Relaxed crystal structures

ErBeSi (P63/mmc), relaxed in r2SCAN:
{"group": "P6_3/mmc", "cell": {"a": 3.841, "c": 7.949}, "sites": [["Er", "2a", 0, 0, 0], ["Be", "2c", "1/3", "2/3", 0.25], ["Si", "2d", "1/3", "2/3", 0.75]]}

TiMoSi (P-62m), relaxed in r2SCAN:
{"group": "P-62m", "cell": {"a": 6.903, "c": 3.272}, "sites": [["Ti", "3g", 0.6093, 0, 0.5], ["Mo", "3f", 0.2647, 0, 0], ["Si", "2c", "1/3", "2/3", 0], ["Si", "1b", 0, 0, 0.5]]}

MoAlSi (P3212), relaxed in r2SCAN:
{"group": "P3_212", "cell": {"a": 4.728, "c": 6.58}, "sites": [["Mo", "3b", 0.4943, 0.5057, "1/6"], ["Si", "3b", 0.1613, 0.8387, "1/6"], ["Al", "3b", 0.8335, 0.1665, "1/6"]]}

GaSiAs (P3m1), relaxed in r2SCAN:
{"group": "P3m1", "cell": {"a": 3.947, "c": 9.716}, "sites": [["Si", "1a", 0, 0, 0], ["As", "1a", 0, 0, 0.2455], ["Ga", "1b", "1/3", "2/3", 0.3342], ["As", "1b", "1/3", "2/3", 0.584], ["Ga", "1c", "2/3", "1/3", 0.6747], ["Si", "1c", "2/3", "1/3", 0.9242]]}

NbBeSi (P4/nmm), relaxed in r2SCAN:
{"group": "P4/nmm", "origin": 2, "cell": {"a": 3.524, "c": 6.299}, "sites": [["Nb", "2c", 0.25, 0.25, 0.6636], ["Be", "2a", 0.75, 0.25, 0], ["Si", "2c", 0.25, 0.25, 0.2406]]}

NbBeSi (P-62m), relaxed in r2SCAN:
{"group": "P-62m", "cell": {"a": 6.283, "c": 3.473}, "sites": [["Nb", "3g", 0.6009, 0, 0.5], ["Be", "3f", 0.263, 0, 0], ["Si", "2c", "1/3", "2/3", 0], ["Si", "1b", 0, 0, 0.5]]}

ZrNbSi (I4/mmm), relaxed in r2SCAN:
{"group": "I4/mmm", "cell": {"a": 3.83, "c": 14.821}, "sites": [["Zr", "4e", 0, 0, 0.3219], ["Nb", "4c", 0, 0.5, 0], ["Si", "4e", 0, 0, 0.1334]]}
